Relaxed surfaces of MnAsLaTe (Pmmn)

Miller indices refer to the conventional cell with roughly a = 4.5 Å, b = 4.2 Å, c = 11.7 Å. A slab's termination, or an adsorbate's site, needn't be the most stable one. Unless it was free, the lattice is the bulk crystal's, which may come from another functional.

A (001) slab (2 As, 2 La, 2 Mn and 2 Te atoms), relaxed in r2SCAN+rVV10:
8
Lattice="4.213 0 0 0 4.5205 0 0 0 24.7374" pbc="T T F"
Te 1.053 3.39 7.718
La 3.16 1.13 8.774
As 1.053 1.13 11.02
Mn 1.053 3.39 12.244
Mn 3.16 1.13 12.493
As 3.16 3.39 13.717
La 1.053 3.39 15.963
Te 3.16 1.13 17.021
